Relaxed structures: P-6m2 TaN(10-10) on I4/mcm Ni2B(110)

5 cells of TaN(10-10) on 3 of Ni2B(110), with [1-213] along [001]; the film is strained by +2.8% and +1.0% in the plane and −0.5% along its normal. The learned potential PET-MAD placed the film on the substrate, for up to three pairs of terminations. DFT then relaxed up to 6 Å on each side of the interface, with the rest of the substrate held and the rest of the film rigid, and the same atoms of each slab alone.

The interface (24 B, 25 N, 48 Ni and 25 Ta atoms), relaxed in r2SCAN+rVV10:
122
Lattice="2.1651 3.593 0 -10.0262 3.593 0 0 0 38.4" pbc="T T F"
Ni -4.474 2.691 6.702
Ni -0.41 2.691 6.702
Ni -6.372 6.284 6.702
B 0.546 0.905 7.2
B -6.508 2.684 7.199
B -2.444 2.684 7.199
B -5.417 4.498 7.2
B -1.353 4.498 7.2
B -8.407 6.277 7.199
Ni -1.489 0.893 7.687
Ni -7.451 4.486 7.687
Ni -3.387 4.486 7.687
Ni -3.468 2.088 8.941
Ni 0.595 2.088 8.941
Ni -5.48 3.299 8.933
Ni -1.416 3.299 8.933
Ni -5.367 5.681 8.941
Ni -7.378 6.891 8.933
Ni -1.49 0.898 10.078
Ni -7.453 4.491 10.078
Ni -3.389 4.491 10.078
B 0.539 0.896 10.659
B -6.504 2.695 10.659
B -2.44 2.695 10.659
B 1.624 2.695 10.659
B -5.423 4.489 10.659
B -1.359 4.489 10.659
Ni -4.472 2.695 11.222
Ni -0.408 2.695 11.222
Ni -6.37 6.288 11.222
Ni -0.487 0.293 12.394
Ni -2.494 1.503 12.394
Ni -6.449 3.886 12.394
Ni -2.385 3.886 12.394
Ni -8.457 5.096 12.394
Ni -4.393 5.096 12.394
Ni -4.472 2.695 13.566
Ni -0.408 2.695 13.566
Ni -6.37 6.288 13.566
B 0.541 0.898 14.134
B -6.504 2.695 14.134
B -2.44 2.695 14.134
B 1.624 2.695 14.134
B -5.421 4.491 14.134
B -1.357 4.491 14.134
Ni -1.491 0.898 14.703
Ni -7.451 4.49 14.699
Ni -3.39 4.491 14.7
Ni -3.479 2.075 15.871
Ni 0.582 2.076 15.875
Ni -5.455 3.322 15.867
Ni -1.421 3.28 15.877
Ni -5.353 5.71 15.869
Ni -7.379 6.877 15.871
Ni -1.521 0.844 17.035
Ni -7.442 4.514 17.025
Ni -3.374 4.504 17.034
B 0.49 0.857 17.584
B -2.455 2.607 17.59
B 1.602 2.659 17.619
B -6.468 2.8 17.592
B -1.379 4.452 17.62
B -5.353 4.56 17.595
Ni -4.451 2.706 18.217
Ni -6.364 6.315 18.219
Ni -0.444 2.633 18.269
Ni -2.509 3.776 19.239
Ni -8.476 4.963 19.232
Ni -0.525 0.211 19.301
Ni -2.569 1.392 19.33
Ni -6.287 4.124 19.316
Ni -4.24 5.34 19.295
N -5.703 2.135 21.031
N -2.755 2.907 20.972
N 0.14 3.711 20.953
N -9.237 4.355 20.955
N -6.382 4.987 21.032
Ta -0.976 1.848 21.635
Ta -7.46 3.234 21.649
Ta -4.592 3.957 21.657
Ta -1.697 4.707 21.658
Ta -8.14 6.139 21.659
N -1.339 3.275 23.35
N -0.637 0.404 23.356
N -4.221 2.534 23.355
N -7.806 4.683 23.37
N -4.931 5.393 23.37
Ta -2.421 1.468 24.191
Ta 0.445 2.187 24.191
Ta -6.017 3.61 24.198
Ta -3.139 4.334 24.199
Ta -6.719 6.488 24.195
N -5.654 2.18 25.878
N -2.783 2.899 25.878
N 0.088 3.617 25.878
N -9.232 4.336 25.878
N -6.36 5.054 25.878
Ta -0.998 1.821 26.718
Ta -7.446 3.258 26.718
Ta -4.575 3.976 26.718
Ta -1.704 4.695 26.718
Ta -8.153 6.132 26.718
N -0.646 0.381 28.391
N -4.223 2.537 28.391
N -1.352 3.256 28.391
N -7.801 4.693 28.391
N -4.929 5.411 28.391
Ta -2.433 1.461 29.238
Ta 0.438 2.179 29.238
Ta -6.011 3.616 29.238
Ta -3.139 4.335 29.238
Ta -6.717 6.491 29.238
N -5.656 2.181 30.925
N -2.784 2.899 30.925
N 0.087 3.618 30.925
N -9.233 4.337 30.925
N -6.362 5.055 30.925
Ta -0.995 1.822 31.704
Ta -7.444 3.259 31.704
Ta -4.572 3.978 31.704
Ta -1.701 4.696 31.704
Ta -8.15 6.133 31.704

The strained slab of P-6m2 TaN(10-10) alone (25 N and 25 Ta atoms), relaxed in r2SCAN+rVV10:
50
Lattice="2.1651 3.593 0 -10.0262 3.593 0 0 0 24" pbc="T T F"
N -5.658 2.171 6.679
N -2.787 2.89 6.679
N 0.085 3.609 6.679
N -9.236 4.327 6.678
N -6.364 5.046 6.679
Ta -0.997 1.813 7.259
Ta -7.446 3.251 7.259
Ta -4.575 3.969 7.259
Ta -1.704 4.688 7.259
Ta -8.152 6.125 7.259
N -0.644 0.375 9.019
N -4.221 2.531 9.019
N -1.35 3.249 9.019
N -7.799 4.687 9.019
N -4.928 5.405 9.019
Ta -2.433 1.453 9.837
Ta 0.439 2.172 9.837
Ta -6.01 3.609 9.837
Ta -3.139 4.327 9.837
Ta -6.716 6.483 9.837
N -5.656 2.172 11.524
N -2.784 2.89 11.524
N 0.087 3.609 11.524
N -9.233 4.328 11.524
N -6.362 5.046 11.524
Ta -0.999 1.812 12.364
Ta -7.448 3.25 12.364
Ta -4.577 3.968 12.364
Ta -1.705 4.687 12.364
Ta -8.154 6.124 12.364
N -0.647 0.373 14.037
N -4.224 2.529 14.037
N -1.353 3.247 14.037
N -7.802 4.684 14.037
N -4.931 5.403 14.037
Ta -2.434 1.452 14.884
Ta 0.437 2.171 14.884
Ta -6.012 3.608 14.884
Ta -3.141 4.327 14.884
Ta -6.718 6.482 14.884
N -5.657 2.172 16.571
N -2.786 2.891 16.571
N 0.086 3.61 16.571
N -9.234 4.328 16.571
N -6.363 5.047 16.571
Ta -0.996 1.813 17.35
Ta -7.445 3.251 17.35
Ta -4.574 3.969 17.35
Ta -1.702 4.688 17.35
Ta -8.151 6.125 17.35

The interface (24 B, 25 N, 48 Ni and 25 Ta atoms), relaxed in r2SCAN+rVV10:
122
Lattice="2.1651 3.593 0 -10.0262 3.593 0 0 0 38.4" pbc="T T F"
Ni -3.465 2.091 6.726
Ni 0.599 2.091 6.726
Ni -5.476 3.301 6.726
Ni -1.412 3.301 6.726
Ni -5.364 5.684 6.726
Ni -7.375 6.894 6.726
Ni -1.488 0.899 7.662
Ni -7.45 4.492 7.662
Ni -3.387 4.492 7.662
B 0.541 0.9 8.325
B -6.504 2.696 8.326
B -2.44 2.696 8.326
B 1.624 2.696 8.326
B -5.421 4.493 8.325
B -1.358 4.493 8.325
Ni -4.472 2.697 8.93
Ni -0.408 2.697 8.93
Ni -6.37 6.29 8.93
Ni -0.487 0.296 10.062
Ni -2.494 1.504 10.06
Ni -6.449 3.889 10.062
Ni -2.385 3.889 10.062
Ni -8.456 5.097 10.06
Ni -4.392 5.097 10.06
Ni -4.472 2.695 11.236
Ni -0.408 2.695 11.236
Ni -6.37 6.288 11.236
B 0.541 0.898 11.804
B -6.504 2.695 11.804
B -2.44 2.695 11.804
B 1.624 2.695 11.804
B -5.421 4.491 11.804
B -1.357 4.491 11.804
Ni -1.491 0.898 12.372
Ni -7.453 4.491 12.372
Ni -3.389 4.491 12.372
Ni -3.468 2.09 13.544
Ni 0.596 2.09 13.544
Ni -5.476 3.3 13.544
Ni -1.412 3.3 13.544
Ni -5.367 5.683 13.544
Ni -7.374 6.893 13.544
Ni -1.487 0.914 14.721
Ni -7.476 4.497 14.702
Ni -3.37 4.472 14.703
B -6.505 2.687 15.24
B -5.438 4.475 15.24
B 0.542 0.925 15.31
B -2.419 2.723 15.328
B 1.607 2.7 15.291
B -1.353 4.48 15.304
Ni -4.46 2.673 15.838
Ni -6.392 6.287 15.833
Ni -0.403 2.726 15.935
Ni -6.498 3.85 16.95
Ni -4.399 5.035 16.918
Ni -0.472 0.336 17.018
Ni -2.481 1.547 17.023
Ni -2.347 3.9 17.148
Ni -8.461 5.115 17.065
Ni -4.595 2.612 18.186
Ni -6.501 6.214 18.187
Ni -0.128 2.894 18.366
B -6.613 2.582 18.572
B -5.488 4.5 18.575
B -2.595 2.719 18.699
B -9.455 4.474 18.691
Ni -1.372 1.228 19.271
Ni -7.397 4.268 19.278
Ni -3.631 4.448 19.287
B -3.512 1.279 19.383
B -8.204 6.532 19.38
N -1.592 4.821 20.879
N -8.071 6.287 20.876
N -0.924 1.927 20.998
N -7.346 3.443 21.001
N -4.434 4.141 20.998
Ta -5.582 2.324 21.594
Ta -2.69 3.039 21.592
Ta 0.177 3.75 21.616
Ta -9.141 4.478 21.591
Ta -6.252 5.183 21.594
N -2.342 1.59 23.309
N 0.545 2.308 23.294
N -5.903 3.785 23.306
N -3.026 4.486 23.297
N -6.624 6.642 23.287
Ta -0.545 0.522 24.139
Ta -4.115 2.688 24.132
Ta -1.254 3.398 24.137
Ta -7.695 4.842 24.132
Ta -4.816 5.568 24.137
N -0.893 1.966 25.817
N -7.342 3.403 25.817
N -4.471 4.122 25.817
N -1.6 4.841 25.817
N -8.048 6.278 25.817
Ta -5.557 2.325 26.657
Ta -2.686 3.044 26.657
Ta 0.186 3.763 26.657
Ta -9.134 4.481 26.657
Ta -6.263 5.2 26.657
N -2.333 1.605 28.329
N 0.538 2.323 28.329
N -5.911 3.76 28.329
N -3.04 4.479 28.329
N -6.617 6.635 28.329
Ta -0.544 0.528 29.176
Ta -4.121 2.684 29.176
Ta -1.25 3.402 29.176
Ta -7.699 4.84 29.176
Ta -4.827 5.558 29.176
N -0.895 1.967 30.863
N -7.343 3.404 30.863
N -4.472 4.123 30.863
N -1.601 4.841 30.863
N -8.05 6.279 30.863
Ta -5.554 2.326 31.643
Ta -2.683 3.045 31.643
Ta 0.189 3.764 31.643
Ta -9.131 4.482 31.643
Ta -6.26 5.201 31.643
